Relaxed structures: amorphous SiO2/HfO2 with an oxide layer of 50% In and 50% W

Each slab has the added oxide between SiO2 below and HfO2 above. Learned potentials melted, quenched and relaxed it. DFT then relaxed only its middle, for up to 12 steps.

A slab (Hf24In4O114Si24W4), relaxed in r2SCAN:
170
Lattice="10.5 0 0 0 10.5 0 0 0 30" pbc="T T F"
O 4.267 8.167 5.23
O 5.078 5.465 5.283
O 4.216 2.88 5.358
O 3.462 0.288 5.473
O 9.48 2.924 5.67
O 6.843 3.628 5.722
O 1.594 2.156 5.752
Si 5.203 6.975 5.909
O 1.657 8.867 5.869
Si 3.172 1.799 6.029
Si 5.261 3.991 5.983
O 6.788 7.422 6.011
Si 3.259 9.254 5.98
O 10.28 0.239 6.105
O 8.656 5.58 6.192
O 9.494 8.159 6.241
Si 0.085 1.847 6.301
Si 8.335 3.964 6.297
Si 0.212 9.227 6.592
Si 8.275 7.118 6.673
O 4.516 6.729 7.349
O 3.427 1.845 7.64
O 4.916 3.97 7.595
O 3.715 9.208 7.55
O 0.013 2.103 7.903
O 8.313 3.641 7.877
O 0.502 9.185 8.211
O 8.092 7.309 8.293
Si 3.869 7.798 8.348
Si 4.4 2.756 8.569
Si 9.313 2.744 8.771
O 2.362 7.375 8.776
O 5.733 1.923 8.964
Si 1.201 8.316 9.363
O 8.672 1.478 9.566
Si 8.8 7.775 9.688
O 8.542 9.366 9.681
O 3.594 3.324 9.834
O 4.529 8.269 9.753
O 10.412 7.466 9.853
O 9.807 3.702 10.002
O 4.223 0.354 10.392
O 2.052 9.27 10.385
Si 8.387 0.216 10.527
Si 5.574 1.244 10.458
Si 3.669 9.355 10.646
O 6.821 0.378 10.934
O 8.162 7.073 11.006
Si 3.898 3.349 11.431
O 5.334 2.494 11.534
Si 9.696 3.936 11.594
O 9.287 0.093 11.872
O 9.996 5.465 11.948
O 3.955 4.825 12.011
O 8.167 3.489 12.143
O 2.779 2.498 12.239
O 3.958 9.017 12.168
Si 9.082 6.75 12.348
O 0.228 3.03 12.423
O 10.017 8.075 12.597
Si 9.49 9.533 13.126
Si 1.612 2.973 13.254
O 5.467 6.963 13.407
W 7.032 3.049 13.547
Si 4.425 8.237 13.463
O 6.651 1.275 13.608
O 8.258 6.324 13.654
O 5.687 4.125 13.897
Hf 3.959 5.507 13.909
O 8.099 9.306 13.868
O 2.063 4.385 13.954
O 3.177 7.399 14.06
O 0.141 10.137 14.107
O 5.406 9.332 14.215
O 1.413 1.902 14.443
In 7.11 7.691 14.622
Si 5.891 0.305 14.778
O 4.566 1.186 14.993
O 7.975 3.182 14.989
Si 0.633 0.714 15.223
O 10.152 4.148 15.831
O 6.976 0.084 15.938
O 3.694 5.192 15.883
In 1.643 4.545 16.083
O 9.916 1.235 16.151
O 1.769 10.492 16.189
O 5.967 7.536 16.368
Hf 3.567 1.283 16.704
O 4.409 9.745 16.694
O 2.845 7.681 16.848
In 1.011 8.505 16.82
O 9.589 8.931 16.82
O 2.453 2.86 16.905
W 8.813 3.716 16.951
O 7.713 5.02 17.035
O 5.205 2.707 17.129
Hf 8.571 0.105 17.207
W 4.524 8.11 17.324
O 0.855 6.168 17.363
O 7.915 2.185 17.525
In 4.209 4.435 17.771
O 4.653 6.386 18.524
O 7.039 0.059 18.628
O 4.164 0.937 18.616
O 9.748 3.906 18.564
Hf 6.091 1.906 18.741
O 2.344 4.567 18.917
O 4.557 8.788 19.048
O 9.465 0.061 19.244
W 0.917 5.966 19.225
O 9.746 6.725 19.523
O 4.775 3.408 19.7
O 2.003 7.197 19.733
O 1.882 10.218 19.919
O 7.359 3.171 19.973
Hf 3.82 0.018 20.371
Hf 4.766 7.157 20.41
O 0.775 2.237 20.547
Hf 9.493 3.403 20.514
O 6.675 8.342 20.466
Hf 7.541 10.257 20.566
Hf 0.228 0.278 20.72
O 5.86 0.86 20.671
Hf 2.509 3.546 20.712
O 0.733 4.764 20.726
O 6.385 5.861 20.686
Hf 8.185 7.009 20.827
Hf 5.984 4.002 21.146
O 8.928 1.532 21.321
O 3.414 1.815 21.321
O 3.894 5.165 21.311
O 9.054 8.869 21.312
O 8.758 5.104 21.366
O 3.93 8.727 21.372
O 2.275 3.493 22.939
O 7.523 3.495 22.939
O 2.275 6.995 22.937
O 7.525 6.99 22.937
O 2.275 10.495 22.937
O 7.525 10.492 22.938
O 4.803 3.497 23.137
O 10.053 3.489 23.138
O 4.804 6.995 23.136
O 10.054 6.992 23.135
O 4.803 10.495 23.138
O 10.055 10.491 23.137
Hf 3.693 1.745 23.422
Hf 8.942 1.74 23.423
Hf 3.692 5.246 23.422
Hf 8.943 5.241 23.422
Hf 3.692 8.744 23.422
Hf 8.943 8.743 23.422
Hf 1.029 3.489 24.525
Hf 6.278 3.494 24.526
Hf 1.028 6.99 24.524
Hf 6.28 6.993 24.524
Hf 1.031 10.49 24.525
Hf 6.278 10.493 24.525
O 2.326 1.742 24.895
O 7.573 1.742 24.894
O 10.385 1.74 24.95
O 2.327 5.244 24.896
O 5.135 5.247 24.949
O 7.577 5.245 24.897
O 10.386 5.241 24.947
O 2.326 8.742 24.895
O 5.135 8.743 24.949
O 7.575 8.745 24.894
O 10.385 8.741 24.949
O 5.133 1.746 24.95

A slab (Hf24In4O114Si24W4), relaxed in r2SCAN:
170
Lattice="10.5 0 0 0 10.5 0 0 0 30" pbc="T T F"
O 6.141 0.869 5.345
O 5.346 5.989 5.523
O 4.824 8.987 5.465
O 8.602 1.873 5.631
O 6.362 3.542 5.571
O 3.577 0.885 5.965
Si 7.016 2.098 5.971
Si 4.957 0.007 6.073
O 0.947 1.643 6.105
O 10.083 3.88 6.094
Si 5.143 7.518 6.133
O 1.465 5.712 6.199
O 9.335 6.486 6.155
Si 9.977 2.309 6.44
Si 5.979 4.816 6.501
O 6.708 7.78 6.613
Si 10.425 5.354 6.651
Si 2.174 0.802 6.785
O 1.809 9.721 6.757
Si 7.979 6.825 7.031
O 3.753 7.246 6.996
O 7.331 5.355 7.22
Si 2.366 6.455 7.35
O 6.782 2.084 7.584
O 5.356 10.391 7.67
O 5.014 4.557 7.781
O 1.222 7.476 7.895
O 9.706 1.882 7.987
Si 1.21 9.049 8.105
O 10.347 5.186 8.266
Si 6.513 0.741 8.441
O 2.41 1.189 8.382
O 8.545 7.534 8.351
O 10.334 9.829 8.38
O 2.702 5.34 8.477
O 7.905 10.429 8.46
Si 9.359 0.531 8.821
Si 4.13 4.897 9.098
O 2.107 9.261 9.411
O 3.702 3.377 9.647
Si 2.758 2.053 9.721
Si 10.022 5.043 9.847
O 6.16 1.205 9.941
Si 8.282 7.391 9.937
O 9.55 3.545 10.191
O 4.856 5.747 10.218
O 8.727 5.897 10.298
O 6.722 7.591 10.256
O 9.625 0.933 10.358
O 1.36 2.438 10.463
O 3.424 0.928 10.664
O 0.748 5.473 10.829
Si 10.324 2.315 10.861
O 9.148 8.38 10.915
Si 5.42 7.041 11.021
O 4.351 8.159 11.215
In 2.408 8.711 11.261
Si 6.55 0.969 11.484
O 7.526 10.209 11.596
O 7.355 2.252 12.109
Si 8.749 9.345 12.151
Si 3.67 0.95 12.263
O 5.264 0.69 12.373
Si 1.116 5.937 12.358
O 1.24 7.536 12.438
O 10.019 2.356 12.466
O 5.95 6.474 12.521
O 2.748 10.165 12.783
O 3.206 2.299 12.904
O 2.422 5.216 12.928
O 9.977 10.135 12.911
Si 8.56 2.333 13.165
O 10.357 5.465 13.386
O 8.241 8.749 13.607
O 3.915 7.739 14.005
O 8.471 3.689 14.075
In 2.987 3.757 14.22
W 5.23 6.616 14.214
O 8.417 1.138 14.324
O 4.594 0.209 14.715
In 2.823 9.415 14.71
O 4.625 5.044 14.768
W 9.391 9.852 14.775
O 0.899 3.619 15.031
W 9.94 4.585 14.968
O 0.617 9.241 15.051
O 6.281 7.278 15.465
O 3.386 2.314 15.757
O 6.164 2.402 15.899
O 10.041 6.077 15.99
O 8.645 8.671 15.961
W 4.95 1.055 16.222
O 2.716 7.836 16.349
O 9.475 0.509 16.367
Hf 8.098 2.03 16.411
O 9.118 3.713 16.511
In 0.642 7.706 16.628
O 6.289 10.432 16.737
O 3.352 10.184 16.758
O 2.234 4.517 17.205
Hf 7.051 8.431 17.316
Hf 2.427 2.606 17.504
Si 3.479 8.736 17.506
O 5.022 8.324 17.903
O 4.266 1.645 18.011
O 7.58 6.538 18.126
O 0.203 9.028 18.093
O 0.816 1.678 18.354
O 8.118 1.775 18.36
O 0.807 6.588 18.446
O 8.027 9.437 18.599
Hf 9.643 0.115 18.728
O 4.27 5.964 18.819
O 2.686 8.548 18.905
Hf 2.385 5.317 19.014
Hf 9.471 5.722 19.028
Hf 6.157 5.442 19.244
O 2.805 3.348 19.421
O 5.802 3.501 19.558
O 0.427 4.385 19.662
O 8.086 4.568 19.828
Hf 0.815 8.186 20.038
O 4.527 9.989 20.026
Hf 4.396 1.501 20.054
Hf 7.632 2.629 20.191
Hf 4.325 8.048 20.209
Hf 0.919 2.522 20.267
O 10.435 9.873 20.362
O 9.75 6.901 20.516
O 9.542 1.776 20.556
O 5.951 6.799 20.648
O 2.539 6.868 20.681
O 2.509 1.317 20.777
O 6.249 1.331 20.78
O 0.849 2.781 22.369
O 4.343 2.783 22.367
O 7.851 2.78 22.366
O 0.848 8.03 22.364
O 4.343 8.033 22.364
O 7.851 8.031 22.361
O 0.852 0.254 22.559
O 4.351 0.258 22.558
O 7.852 0.256 22.56
O 0.853 5.503 22.56
O 4.351 5.507 22.559
O 7.853 5.505 22.554
Hf 6.103 6.622 22.845
Hf 9.603 6.622 22.847
Hf 2.601 1.375 22.852
Hf 6.102 1.373 22.85
Hf 9.603 1.372 22.852
Hf 2.601 6.624 22.85
Hf 7.853 4.039 23.947
Hf 0.851 9.286 23.949
Hf 4.35 9.289 23.948
Hf 7.852 9.285 23.947
Hf 0.852 4.037 23.953
Hf 4.351 4.04 23.95
O 2.6 2.747 24.323
O 6.1 2.748 24.318
O 9.602 2.745 24.322
O 2.599 7.997 24.32
O 6.101 7.996 24.313
O 9.601 7.994 24.316
O 2.604 5.19 24.38
O 6.104 5.188 24.374
O 9.6 5.188 24.376
O 2.602 10.439 24.378
O 6.101 10.437 24.377
O 9.602 10.435 24.378

A slab (Hf24In4O114Si24W4), relaxed in r2SCAN:
170
Lattice="10.5 0 0 0 10.5 0 0 0 30" pbc="T T F"
O 1.266 4.502 5.253
O 9.204 5.132 5.43
O 0.423 7.21 5.361
O 2.024 1.841 5.578
O 6.231 4.824 5.617
O 1.295 9.807 5.646
O 7.524 7.031 5.686
Si 0.225 5.643 5.817
O 9.134 9.117 5.801
O 6.347 9.361 5.767
O 3.734 3.728 5.962
Si 7.704 5.474 6.024
Si 2.143 3.384 6.082
Si 0.193 8.676 6.086
Si 7.675 8.526 6.248
O 3.873 10.435 6.17
Si 2.305 0.413 6.312
Si 4.957 4.532 6.646
Si 5.14 9.681 6.843
O 4.251 5.845 7.284
O 0.579 5.734 7.411
O 1.551 3.405 7.623
O 7.866 5.01 7.573
O 4.654 8.32 7.582
O 0.396 8.59 7.678
O 2.048 0.667 7.895
O 5.615 3.677 7.863
O 7.579 8.41 7.873
O 5.914 10.472 8.044
O 7.849 2.363 8.312
Si 7.139 3.821 8.392
Si 4.088 7.032 8.372
Si 1.022 4.642 8.535
O 2.556 7.418 8.722
Si 7.001 9.549 8.868
Si 1.189 8.236 9.026
O 8.263 10.488 9.274
Si 2.299 0.423 9.468
O 10.245 4.633 9.536
O 2.281 4.86 9.569
Si 7.836 1.49 9.702
O 4.91 6.734 9.687
O 3.865 0.297 9.899
O 7.086 4.35 9.946
O 0.208 7.278 9.932
O 1.576 9.535 9.895
O 6.139 9.266 10.207
O 6.321 1.393 10.337
O 1.596 1.596 10.302
Si 5.314 0.138 10.594
Si 10.266 5.871 10.637
O 8.806 2.094 10.832
Si 2.373 4.851 11.215
Si 7.347 5.153 11.34
O 8.793 5.918 11.281
Si 4.752 6.769 11.31
O 0.944 5.487 11.704
O 3.65 5.658 11.709
O 6.235 6.26 11.746
O 2.646 3.383 11.836
Si 1.789 2.021 11.869
O 4.23 8.151 11.893
O 5.054 0.083 12.195
Si 9.469 1.665 12.241
O 9.663 0.089 12.411
O 0.34 2.485 12.454
O 7.342 4.081 12.548
O 2.371 0.851 12.777
In 3.112 9.464 12.927
Si 5.822 0.413 13.596
O 6.002 2.001 13.607
O 8.559 2.078 13.589
Si 7.222 3.065 13.78
O 7.076 9.995 13.918
O 2.03 8.52 14.324
In 8.986 10.343 14.323
O 4.584 0.006 14.611
O 7.03 3.745 15.189
O 0.06 10.451 15.547
O 10.016 3.361 15.678
In 1.104 1.884 15.762
O 2.519 0.472 16.116
O 2.344 3.591 16.097
Hf 1.684 9.11 16.096
O 2.636 6.372 16.233
W 4.525 0.012 16.528
O 6.19 10.126 16.713
In 6.448 3.904 17.102
O 3.703 9.002 17.08
O 4.569 4.719 17.197
W 2.779 4.958 17.178
O 8.313 4.921 17.336
W 9.8 3.907 17.364
O 0.695 8.09 17.463
O 4.496 1.533 17.571
O 0.339 2.2 17.708
O 0.689 5.013 17.653
O 7.957 2.39 17.814
O 2.858 5.856 19.04
O 2.558 3.309 19.171
O 6 3.354 19.176
O 9.627 3.503 19.341
Hf 0.536 7.584 19.317
O 9.254 8.716 19.294
O 6.057 6.098 19.384
O 6.017 8.603 19.355
O 2.491 0.781 19.454
O 6.3 0.925 19.451
O 9.34 1.025 19.549
O 9.438 6.232 19.467
O 2.531 8.362 19.503
Hf 4.211 2.079 19.554
W 7.762 2.056 19.594
Hf 0.858 2.103 19.666
Hf 4.316 7.427 19.695
Hf 7.716 7.409 19.801
Hf 2.552 4.731 20.792
Hf 5.995 4.703 20.817
O 7.752 3.421 20.899
Hf 9.66 4.842 20.886
Hf 2.469 9.864 20.889
Hf 6.021 9.956 20.926
Hf 9.442 9.973 20.913
O 4.274 3.577 21.027
O 0.645 8.852 20.975
O 0.866 3.568 21.101
O 4.353 0.851 21.244
O 0.868 6.087 21.19
O 4.297 8.82 21.188
O 0.717 0.817 21.332
O 7.762 5.995 21.349
O 4.254 6.115 21.291
O 7.72 8.756 21.296
O 7.743 0.829 21.384
O 2.529 4.931 22.994
O 6.032 4.923 22.997
O 9.528 4.926 22.994
O 2.524 10.177 22.994
O 6.03 10.174 22.999
O 9.52 10.177 22.997
O 2.529 2.201 23.196
O 6.029 2.198 23.203
O 9.527 2.202 23.198
O 6.026 7.448 23.188
O 2.527 7.454 23.18
O 9.524 7.451 23.184
Hf 0.776 1.087 23.483
Hf 4.277 1.087 23.49
Hf 7.778 1.085 23.491
Hf 0.775 6.336 23.472
Hf 4.275 6.334 23.478
Hf 7.776 6.332 23.478
Hf 2.529 3.673 24.58
Hf 6.031 3.67 24.584
Hf 9.531 3.672 24.582
Hf 2.525 8.918 24.573
Hf 6.027 8.915 24.578
Hf 9.525 8.916 24.576
O 0.778 4.962 24.945
O 4.276 4.961 24.95
O 0.772 10.207 24.948
O 0.78 2.521 25.011
O 4.278 2.521 25.016
O 7.78 2.519 25.019
O 7.781 4.96 24.952
O 0.777 7.766 25
O 4.273 7.766 25.004
O 7.776 7.764 25.004
O 4.272 10.205 24.952
O 7.774 10.204 24.957

A slab (Hf24In4O114Si24W4), relaxed in r2SCAN:
170
Lattice="10.5 0 0 0 10.5 0 0 0 30" pbc="T T F"
O 4.432 2.27 5.218
O 1.666 3.479 5.335
O 6.175 0.134 5.504
O 7.003 2.709 5.636
O 9.395 3.806 5.563
Si 5.783 1.675 5.946
O 8.606 9.774 5.887
Si 3.135 2.977 5.952
O 7.207 5.324 6.178
O 6.801 7.912 6.16
O 0.163 8.031 6.21
Si 0.353 3.848 6.287
Si 7.929 3.869 6.289
Si 7.053 9.508 6.33
O 0.58 0.2 6.444
O 3.737 4.37 6.517
Si 10.016 9.482 6.627
O 2.503 6.864 6.663
O 0.433 5.36 6.904
O 2.725 1.775 6.957
Si 6.63 6.561 7.065
Si 0.928 6.899 7.116
Si 3.577 5.791 7.262
Si 1.262 1.297 7.447
O 0.365 2.667 7.433
O 5.041 6.431 7.354
O 5.627 1.62 7.58
O 8.175 3.65 7.876
O 6.676 9.743 7.903
O 9.646 9.429 8.195
O 7.392 6.573 8.51
Si 6.426 0.661 8.638
O 2.892 5.455 8.694
O 0.65 7.372 8.672
O 1.536 0.612 8.875
O 7.923 1.244 8.9
Si 8.046 2.823 9.24
O 4.067 3.174 9.367
Si 10.214 8.519 9.384
Si 2.958 4.289 9.811
O 5.487 0.845 9.937
O 1.477 3.655 9.897
O 6.66 3.204 10.036
O 9.383 2.972 10.082
Si 7.802 6.843 10.07
O 8.908 8 10.142
Si 5.222 2.429 10.247
Si 1.394 0.253 10.452
O 0.466 9.428 10.47
Si 0.297 3.06 10.823
O 8.619 5.598 10.758
O 6.54 7.279 10.996
O 0.746 1.545 11.233
O 2.775 10.319 11.162
O 3.393 4.81 11.295
O 4.666 2.519 11.756
O 0.008 4.129 12.019
Si 9.512 5.415 12.121
O 7.057 9.626 12.14
Si 6.157 8.301 12.215
O 4.584 8.642 12.199
Si 4.187 3.942 12.419
Si 3.177 9.425 12.487
O 10.355 6.712 12.57
O 5.628 4.704 12.7
O 2.063 8.249 12.695
O 8.359 5.066 13.248
O 10.21 9.309 13.246
Si 0.595 7.987 13.325
O 6.909 2.407 13.358
In 8.469 10.244 13.397
O 3.342 3.528 13.704
O 6.521 7.511 13.674
O 3.247 10.389 13.765
O 9.379 1.615 13.91
W 6.942 4.031 13.875
In 3.636 1.688 14.521
O 0.849 7.554 14.903
O 7.129 9.643 15.081
O 5.688 4.314 15.18
O 8.829 7.76 15.291
O 8.224 3.572 15.424
W 6.933 7.899 15.463
W 9.383 1.873 15.698
O 5.147 1.526 15.823
Si 10.223 7.316 16.024
O 10.148 0.305 16.098
O 5.269 7.372 16.102
O 2.442 2.263 16.329
O 7.351 6.088 16.424
O 10.173 5.799 16.545
O 7.882 1.257 16.56
Hf 5.418 5.411 16.82
O 10.229 2.994 16.879
Hf 8.677 4.67 17.157
O 3.638 4.54 17.278
Hf 6.094 1.948 17.378
O 10.308 8.259 17.397
O 7.279 8.502 17.424
In 8.77 9.909 17.462
O 6.562 3.948 17.678
W 2.856 2.999 17.864
O 4.344 2.219 18.475
O 6.271 0.462 18.664
O 1.471 4.025 18.704
O 9.352 0.861 18.878
O 1.813 1.556 18.95
O 8.918 3.712 18.945
O 5.398 6.248 18.871
O 8.795 6.236 18.963
O 1.899 6.761 19.199
Hf 7.11 7.528 19.245
Hf 0.021 2.575 19.278
Hf 0.052 7.628 19.392
In 3.813 7.688 19.491
O 3.424 9.651 19.615
O 8.652 8.757 19.744
O 5.744 8.665 20.156
O 3.609 4.061 20.317
O 0.572 9.312 20.289
Hf 5.411 0.128 20.395
Hf 2.046 0.265 20.502
Hf 1.899 5.112 20.533
Hf 8.745 4.924 20.628
Hf 9.049 10.486 20.649
O 6.997 3.912 20.746
Hf 5.36 4.957 20.664
O 0.146 3.924 20.821
O 7.175 6.442 21.04
O 0.053 6.453 21.044
O 7.251 0.819 21.094
O 3.756 1.17 21.123
O 0.15 1.289 21.05
O 3.705 6.447 21.135
O 1.935 5.235 22.727
O 5.434 5.237 22.725
O 8.944 5.236 22.727
O 1.936 10.485 22.726
O 5.437 10.489 22.726
O 8.944 10.484 22.727
O 1.936 2.513 22.922
O 5.432 2.516 22.919
O 8.933 2.513 22.924
O 1.932 7.763 22.925
O 5.432 7.764 22.922
O 8.929 7.762 22.924
Hf 0.184 1.4 23.209
Hf 3.683 1.401 23.209
Hf 7.182 1.403 23.21
Hf 0.181 6.65 23.212
Hf 3.681 6.652 23.211
Hf 7.18 6.652 23.212
Hf 1.935 3.986 24.311
Hf 5.433 3.987 24.309
Hf 8.936 3.987 24.311
Hf 1.933 9.237 24.311
Hf 5.433 9.238 24.311
Hf 8.933 9.236 24.311
O 0.185 0.03 24.684
O 3.683 0.032 24.682
O 7.185 0.032 24.681
O 0.185 2.84 24.733
O 3.685 2.841 24.736
O 7.181 2.842 24.735
O 0.185 5.281 24.686
O 3.683 5.283 24.684
O 7.184 5.281 24.681
O 0.18 8.09 24.736
O 3.683 8.092 24.737
O 7.179 8.091 24.739

A slab (Hf24In4O114Si24W4), relaxed in r2SCAN:
170
Lattice="10.5 0 0 0 10.5 0 0 0 30" pbc="T T F"
O 7.487 4.775 5.267
O 4.785 4.361 5.377
O 6.222 2.207 5.54
O 2.153 3.563 5.737
O 9.976 4.324 5.701
O 9.567 6.902 5.733
Si 6.265 3.812 5.826
O 0.274 1.742 6.026
Si 8.825 5.439 6.03
O 1.538 8.068 5.953
O 9.984 9.557 6.122
O 6.051 10.086 6.099
O 8.296 1.01 6.193
Si 0.625 3.317 6.271
Si 3.409 4.463 6.26
O 2.889 5.972 6.281
O 4.306 8.141 6.356
Si 6.728 1.001 6.523
Si 10.488 8.053 6.471
Si 9.77 0.587 6.614
Si 2.859 7.511 6.721
Si 5.507 8.925 7.103
O 6.395 3.799 7.446
O 8.242 5.737 7.517
O 6.797 7.999 7.541
O 0.604 3.731 7.825
O 3.838 4.085 7.794
O 0.049 7.833 8.122
O 9.853 0.628 8.221
O 6.477 1.127 8.151
Si 7.15 6.618 8.334
O 2.609 7.785 8.305
O 4.895 9.647 8.421
Si 5.287 4.387 8.456
O 5.663 5.964 8.522
Si 1.29 8.203 9.141
Si 5.862 0.155 9.304
Si 0.802 3.392 9.341
O 1.43 1.888 9.381
O 1.259 9.801 9.436
Si 0.39 0.634 9.477
O 5.298 3.675 9.888
O 7.5 6.793 9.9
O 9.857 3.311 10.117
O 1.635 4.511 10.142
O 6.968 9.84 10.237
O 5.084 1.082 10.341
O 1.33 7.493 10.549
O 10.112 0.893 10.911
Si 4.976 2.551 11.023
Si 6.638 6.426 11.241
O 5.031 6.061 11.392
Si 9.979 2.413 11.486
O 3.582 2.605 11.747
Si 1.365 4.596 11.749
O 7.455 5.157 11.833
Si 7.176 9.331 11.772
O 6.616 7.833 12.021
O 6.166 2.833 12.124
O 0.851 3.068 12.174
O 8.715 2.754 12.406
O 2.805 4.944 12.389
O 0.343 5.636 12.386
O 8.702 9.248 12.367
Si 7.43 3.712 12.545
In 1.285 7.439 12.518
Si 4.084 5.835 12.687
O 6.343 10.274 12.783
In 2.492 1.775 13.22
O 3.35 7.205 13.338
O 3.734 0.111 13.49
O 0.788 0.804 13.547
Si 9.108 8.681 13.845
Si 5.238 0.015 13.922
O 4.963 5.135 13.852
O 0.209 8.41 13.935
O 7.428 4.148 14.162
O 8.101 7.522 14.389
O 5.725 1.416 14.681
O 2.665 3.068 15.021
O 5.397 9.338 15.101
O 8.869 9.72 15.121
In 0.627 10.297 15.236
W 6.283 5.029 15.278
In 3.807 7.658 15.328
O 5.823 6.819 15.485
Hf 7.207 8.593 15.833
O 2.414 9.232 15.908
O 5.324 3.626 16.019
O 0.565 4.557 16.184
W 2.187 4.086 16.408
W 5.568 1.801 16.496
O 3.21 5.638 16.552
O 3.981 1.048 16.687
O 7.329 5.16 16.713
O 0.368 1.065 16.817
O 6.9 0.601 16.857
O 4.09 7.888 17.412
O 7.378 7.741 17.529
Hf 3.412 9.785 17.54
O 10.451 7.085 17.571
O 2.345 3.292 18.043
O 5.779 2.357 18.299
Hf 10.454 0.986 18.647
O 5.356 4.918 18.565
Hf 7.173 6.079 18.649
O 1.818 10.22 18.644
O 8.727 2.135 18.718
O 9.132 4.921 18.675
Hf 3.844 6.266 18.716
O 5.261 10.108 18.698
O 8.887 10.103 18.711
Hf 7.128 0.852 19.017
O 1.734 5.632 18.985
W 10.442 6.26 19.066
O 5.686 7.161 19.593
O 8.647 7.071 19.758
O 3.3 7.924 19.815
O 0.388 2.519 19.971
Hf 2.047 3.72 20.144
Hf 5.365 3.545 20.169
Hf 8.899 3.537 20.227
O 0.389 7.772 20.186
O 3.644 2.582 20.315
Hf 5.168 8.939 20.286
Hf 9.02 8.925 20.307
Hf 1.892 9.196 20.373
O 7.006 2.248 20.525
O 7.205 4.847 20.553
O 3.701 5.113 20.625
O 7.119 9.892 20.632
O 0.086 10.274 20.721
O 0.046 4.936 20.77
O 3.605 10.186 20.85
O 1.879 3.786 22.387
O 5.382 3.783 22.385
O 8.876 3.785 22.384
O 1.883 9.036 22.391
O 5.377 9.034 22.385
O 8.878 9.034 22.387
O 1.879 1.064 22.583
O 5.377 1.062 22.584
O 8.879 1.061 22.581
O 1.88 6.314 22.581
O 5.38 6.311 22.579
O 8.88 6.313 22.582
Hf 0.129 5.201 22.869
Hf 3.629 5.199 22.867
Hf 7.128 5.199 22.868
Hf 3.628 10.449 22.873
Hf 7.127 10.45 22.869
Hf 0.129 10.451 22.872
Hf 1.879 2.537 23.971
Hf 5.378 2.537 23.972
Hf 8.878 2.537 23.969
Hf 1.881 7.785 23.973
Hf 5.38 7.786 23.969
Hf 8.879 7.786 23.972
O 0.126 3.833 24.343
O 3.63 3.832 24.343
O 7.129 3.834 24.346
O 0.128 9.082 24.347
O 3.632 9.081 24.349
O 7.126 9.083 24.344
O 0.128 1.392 24.396
O 3.627 1.39 24.398
O 7.129 1.391 24.394
O 0.13 6.64 24.396
O 3.631 6.638 24.394
O 7.129 6.641 24.393
